Relaxed structures: P63/mmc Ru(10-11) on R-3m Sr3P2O8(0001)

4 cells of Ru(10-11) on 2 of Sr3P2O8(0001), with [1-210] along [1-210]; the film is strained by −0.7% and −4.5% in the plane and +2.2% along its normal. The learned potential PET-MAD placed the film on the substrate, for up to three pairs of terminations. DFT then relaxed up to 6 Å on each side of the interface, with the rest of the substrate held and the rest of the film rigid, and the same atoms of each slab alone.

The interface (O48P12Ru48Sr18), relaxed in r2SCAN+rVV10:
126
Lattice="5.3633 0 0 0 9.2895 0 0 0 44.8" pbc="T T F"
Sr 2.683 4.644 6.945
Sr 0.001 9.288 6.945
O 2.671 0.104 7.308
O 1.434 2.281 7.316
O 3.938 2.265 7.319
O 5.353 4.748 7.308
O 1.256 6.91 7.319
O 4.116 6.926 7.316
P 2.681 1.547 7.851
P 5.363 6.192 7.851
Sr 0.002 3.102 9.258
O 2.68 4.639 9.252
Sr 2.684 7.747 9.258
O 5.362 9.284 9.252
O 2.679 1.536 9.393
O 5.36 6.18 9.393
P 2.681 4.644 10.786
P 0 9.289 10.786
O 0.002 1.458 11.292
O 1.417 3.918 11.296
O 3.942 3.913 11.296
O 2.683 6.102 11.292
O 1.26 8.558 11.296
O 4.099 8.563 11.296
Sr 2.682 1.548 11.819
Sr 0 6.193 11.819
Sr 0 3.096 13.372
Sr 2.682 7.741 13.372
O 1.258 0.726 13.911
O 4.105 0.726 13.911
O 2.682 3.192 13.911
O 1.424 5.371 13.911
O 3.939 5.371 13.911
O 0 7.837 13.911
P 0 0 14.437
P 2.682 4.645 14.437
O 0 3.096 15.805
O 2.682 7.741 15.805
Sr 2.682 1.548 15.886
Sr 0 6.193 15.886
O 0 0 15.966
O 2.682 4.645 15.966
P 0 3.096 17.334
P 2.682 7.741 17.334
O 1.258 2.37 17.86
O 4.105 2.37 17.86
O 0 4.549 17.86
O 1.424 7.015 17.86
O 3.939 7.015 17.86
O 2.682 9.194 17.86
Sr 0 0 18.4
Sr 2.682 4.645 18.4
Sr 2.682 1.548 19.952
Sr 0 6.193 19.952
O 5.361 1.652 20.355
O 2.683 6.297 20.355
O 4.114 3.853 20.466
O 3.931 8.497 20.466
O 1.283 3.817 20.552
O 1.399 8.462 20.552
P 5.355 3.078 20.961
P 2.69 7.723 20.961
Sr 5.281 0.236 22.499
O 2.652 1.223 22.508
O 5.266 2.891 22.473
Sr 2.764 4.881 22.5
O 0.031 5.864 22.512
O 2.779 7.537 22.473
P 2.534 1.63 23.994
P 0.148 6.274 23.998
O 2.601 3.142 24.182
O 0.081 7.787 24.183
O 1.221 1.061 24.577
O 1.462 5.708 24.582
O 3.719 0.984 24.783
Sr 5.247 3.212 24.808
O 4.327 5.628 24.789
Sr 2.799 7.859 24.809
Ru 0.746 0.946 27.238
Ru 3.429 0.969 27.185
Ru 1.93 5.591 27.236
Ru 4.61 5.614 27.183
Ru 3.312 3.456 27.619
Ru 4.727 8.101 27.619
Ru 0.649 3.454 27.678
Ru 2.027 8.099 27.678
Ru 2.03 1.977 29.29
Ru 4.688 1.992 29.284
Ru 0.647 6.622 29.29
Ru 3.351 6.637 29.284
Ru 2.006 4.515 29.621
Ru 4.665 4.509 29.615
Ru 0.671 9.16 29.621
Ru 3.374 9.153 29.615
Ru 0.668 3.071 31.364
Ru 3.352 3.072 31.374
Ru 2.008 7.716 31.364
Ru 4.688 7.717 31.373
Ru 2.014 0.929 31.73
Ru 4.694 0.929 31.729
Ru 0.662 5.574 31.73
Ru 3.346 5.574 31.729
Ru 2.008 4.154 33.459
Ru 4.69 4.154 33.459
Ru 0.668 8.799 33.459
Ru 3.349 8.799 33.459
Ru 0.668 2.005 33.804
Ru 3.35 2.005 33.804
Ru 2.009 6.65 33.804
Ru 4.69 6.65 33.804
Ru 2.009 0.56 35.569
Ru 4.691 0.56 35.569
Ru 0.669 5.205 35.569
Ru 3.35 5.205 35.569
Ru 2.008 3.062 35.886
Ru 4.69 3.062 35.886
Ru 0.667 7.706 35.886
Ru 3.349 7.706 35.886
Ru 0.669 1.595 37.611
Ru 3.351 1.595 37.611
Ru 2.01 6.239 37.611
Ru 4.692 6.239 37.611
Ru 0.668 4.088 37.893
Ru 3.349 4.088 37.893
Ru 2.009 8.733 37.893
Ru 4.69 8.733 37.893

The strained slab of P63/mmc Ru(10-11) alone (Ru48), relaxed in r2SCAN+rVV10:
48
Lattice="5.3633 0 0 0 9.2895 0 0 0 24" pbc="T T F"
Ru 0.668 0.884 6.689
Ru 3.35 0.884 6.689
Ru 2.009 5.529 6.689
Ru 4.691 5.529 6.689
Ru 0.669 3.393 7.015
Ru 3.35 3.393 7.015
Ru 2.009 8.038 7.015
Ru 4.691 8.038 7.015
Ru 2.009 1.939 8.699
Ru 4.691 1.939 8.699
Ru 0.669 6.583 8.699
Ru 3.35 6.583 8.699
Ru 2.009 4.453 9.024
Ru 4.691 4.453 9.024
Ru 0.669 9.097 9.024
Ru 3.35 9.097 9.024
Ru 0.668 3.02 10.777
Ru 3.35 3.02 10.777
Ru 2.009 7.665 10.777
Ru 4.691 7.665 10.777
Ru 2.009 0.877 11.139
Ru 4.691 0.877 11.139
Ru 0.668 5.522 11.139
Ru 3.35 5.522 11.139
Ru 2.009 4.101 12.866
Ru 4.691 4.101 12.866
Ru 0.668 8.745 12.866
Ru 3.35 8.745 12.866
Ru 0.669 1.952 13.211
Ru 3.35 1.952 13.211
Ru 2.01 6.596 13.211
Ru 4.691 6.596 13.211
Ru 2.01 0.507 14.976
Ru 4.692 0.507 14.976
Ru 0.669 5.152 14.976
Ru 3.351 5.152 14.976
Ru 2.009 3.008 15.294
Ru 4.691 3.008 15.294
Ru 0.668 7.653 15.294
Ru 3.35 7.653 15.294
Ru 0.67 1.541 17.019
Ru 3.352 1.541 17.019
Ru 2.011 6.186 17.019
Ru 4.693 6.186 17.019
Ru 0.669 4.035 17.3
Ru 3.35 4.035 17.3
Ru 2.009 8.68 17.3
Ru 4.691 8.68 17.3
